Relaxed surfaces of HoOF (Pnma)

Miller indices refer to the conventional cell with roughly a = 6.0 Å, b = 3.7 Å, c = 6.6 Å. A slab's termination, or an adsorbate's site, needn't be the most stable one. Unless it was free, the lattice is the bulk crystal's, which may come from another functional.

A (101) slab (12 F, 12 Ho and 12 O atoms), relaxed in r2SCAN:
36
Lattice="3.6415 0 0 0 8.9067 0 0 0 27.4205" pbc="T T F"
F 0.91 0.063 6.626
Ho 2.731 8.342 7.838
F 2.731 6.177 8.142
O 0.91 4.013 8.229
Ho 2.731 3.143 8.822
O 0.91 7.87 9.013
O 2.731 1.014 9.321
Ho 0.91 5.767 9.645
O 2.731 4.66 10.35
Ho 0.91 0.379 10.678
F 0.91 2.667 10.701
F 2.731 7.568 10.891
F 0.91 5.699 12.038
F 2.731 1.315 12.1
Ho 2.731 3.599 12.298
O 0.91 8.325 12.708
Ho 2.731 7.131 13.091
O 0.91 3.005 13.427
O 2.731 5.051 13.993
Ho 0.91 0.925 14.33
O 2.731 8.638 14.713
Ho 0.91 4.456 15.123
F 0.91 6.741 15.321
F 2.731 2.356 15.383
F 0.91 0.488 16.529
F 2.731 5.389 16.719
Ho 2.731 7.677 16.742
O 0.91 3.396 17.07
Ho 2.731 2.288 17.775
O 0.91 7.042 18.1
O 2.731 0.185 18.408
Ho 0.91 4.913 18.599
O 2.731 4.042 19.191
F 0.91 1.879 19.278
Ho 0.91 8.621 19.582
F 2.731 7.992 20.794

A (101) slab (12 F, 12 Ho and 12 O atoms), relaxed in r2SCAN:
36
Lattice="3.6415 0 0 0 8.9067 0 0 0 29.8572" pbc="T T F"
F 2.731 6.305 8.141
F 2.731 2.271 9.304
Ho 2.731 4.485 9.269
O 0.91 0.009 9.39
Ho 2.731 7.959 9.828
O 0.91 3.982 10.183
Ho 0.91 1.703 10.809
O 2.731 5.958 10.814
O 2.731 0.601 11.452
Ho 0.91 5.333 12.03
F 2.731 3.522 12.067
F 0.91 7.589 12.06
F 0.91 1.646 13.181
F 2.731 6.191 13.498
Ho 2.731 8.494 13.478
O 0.91 4.277 13.939
Ho 2.731 3.076 14.301
O 0.91 7.89 14.685
O 2.731 1.017 15.172
Ho 0.91 5.831 15.557
O 2.731 4.63 15.918
Ho 0.91 0.413 16.379
F 0.91 2.716 16.359
F 2.731 7.261 16.676
F 2.731 1.318 17.798
Ho 2.731 3.573 17.827
F 0.91 5.385 17.791
O 0.91 8.305 18.405
O 0.91 2.949 19.043
Ho 2.731 7.204 19.049
O 2.731 4.925 19.674
Ho 0.91 0.948 20.029
O 2.731 8.897 20.467
Ho 0.91 4.422 20.589
F 0.91 6.636 20.553
F 0.91 2.601 21.716

A (100) slab (8 F, 8 Ho and 8 O atoms), relaxed in r2SCAN:
24
Lattice="3.6415 0 0 0 6.592 0 0 0 27.0573" pbc="T T F"
F 2.731 4.67 7.892
O 2.731 0.703 8.427
Ho 0.91 6.009 8.822
Ho 2.731 2.747 9.223
O 0.91 3.839 9.617
F 0.91 0.963 10.471
F 2.731 5.513 10.666
O 2.731 2.753 11.421
Ho 0.91 3.951 11.876
Ho 2.731 0.632 12.178
O 0.91 6.03 12.656
F 0.91 2.265 13.402
F 2.731 4.327 13.655
O 2.731 0.562 14.402
Ho 0.91 5.96 14.879
Ho 2.731 2.641 15.182
O 0.91 3.839 15.636
F 0.91 1.079 16.391
F 2.731 5.629 16.586
O 2.731 2.753 17.44
Ho 0.91 3.845 17.835
Ho 2.731 0.583 18.235
O 0.91 5.889 18.631
F 0.91 1.922 19.166

A (001) slab (8 F, 8 Ho and 8 O atoms), relaxed in r2SCAN:
24
Lattice="3.6415 0 0 0 5.9895 0 0 0 27.3277" pbc="T T F"
F 2.731 5.107 6.965
Ho 0.91 4.362 8.051
O 0.91 2.245 8.163
Ho 2.731 1.787 9.31
O 2.731 3.972 9.337
F 0.91 0.026 9.584
F 0.91 2.988 11.027
O 2.731 0.977 11.425
Ho 2.731 4.728 11.403
Ho 0.91 1.42 12.646
O 0.91 5.194 12.565
F 2.731 3.207 13.098
F 2.731 0.213 14.23
Ho 0.91 4.414 14.682
O 0.91 2.199 14.763
Ho 2.731 1.733 15.925
O 2.731 3.972 15.903
F 0.91 5.983 16.301
F 0.91 3.021 17.744
O 2.731 0.977 17.991
Ho 2.731 4.782 18.018
O 0.91 5.24 19.165
Ho 0.91 1.367 19.277
F 2.731 2.112 20.363

A (301) slab (24 F, 24 Ho and 24 O atoms), relaxed in r2SCAN with the first 28 atoms held:
72
Lattice="3.6415 0 0 0 20.6631 0 0 0 27.8564" pbc="T T F"
F 2.731 12.519 11.492
Ho 0.91 6.074 11.567
F 0.91 8.144 12.543
Ho 2.731 14.589 12.468
O 2.731 0.78 12.715
Ho 2.731 3.017 12.843
F 2.731 18.551 12.794
O 0.91 4.284 12.915
O 2.731 10.07 13.031
Ho 0.91 11.337 13.102
O 0.91 13.574 13.23
F 0.91 16.466 13.152
F 2.731 6.21 13.402
Ho 0.91 20.429 13.478
Ho 2.731 8.28 14.379
F 0.91 1.835 14.454
O 2.731 15.134 14.626
F 2.731 12.242 14.705
Ho 2.731 17.371 14.754
O 0.91 18.638 14.826
O 2.731 3.761 14.942
Ho 0.91 5.028 15.013
O 0.91 7.265 15.141
F 0.91 10.157 15.063
F 2.731 20.564 15.313
Ho 0.91 14.12 15.389
Ho 2.731 1.971 16.289
F 0.91 16.189 16.365
F 0.91 7.26 7.7
F 2.731 4.166 7.909
Ho 2.731 6.263 8.601
O 2.731 13.306 8.761
O 0.91 16.564 8.946
F 2.731 10.662 9.092
Ho 2.731 15.479 9.099
O 2.731 1.877 9.24
Ho 0.91 3.146 9.259
O 0.91 5.357 9.495
Ho 0.91 12.311 9.539
F 2.731 18.73 9.836
Ho 2.731 0.167 10.606
O 2.731 7.195 10.608
F 0.91 14.292 10.604
Ho 0.91 17.637 10.945
F 2.731 4.293 10.979
Ho 2.731 9.422 10.963
O 0.91 10.559 10.993
O 2.731 16.319 11.091
F 0.91 2.199 11.277
O 0.91 19.931 11.301
F 2.731 5.846 16.579
O 2.731 8.777 16.556
O 0.91 12.389 16.765
F 0.91 3.752 16.877
Ho 2.731 11.071 16.912
O 2.731 18.15 16.864
Ho 0.91 19.286 16.894
O 0.91 0.85 17.249
Ho 0.91 7.878 17.25
F 2.731 14.416 17.252
F 0.91 9.978 18.02
Ho 2.731 16.397 18.318
O 2.731 2.688 18.361
Ho 2.731 4.899 18.597
O 0.91 6.168 18.616
Ho 0.91 13.23 18.758
F 0.91 18.046 18.765
O 2.731 12.145 18.91
O 0.91 15.402 19.096
Ho 0.91 1.782 19.255
F 0.91 3.879 19.947
F 2.731 0.785 20.157
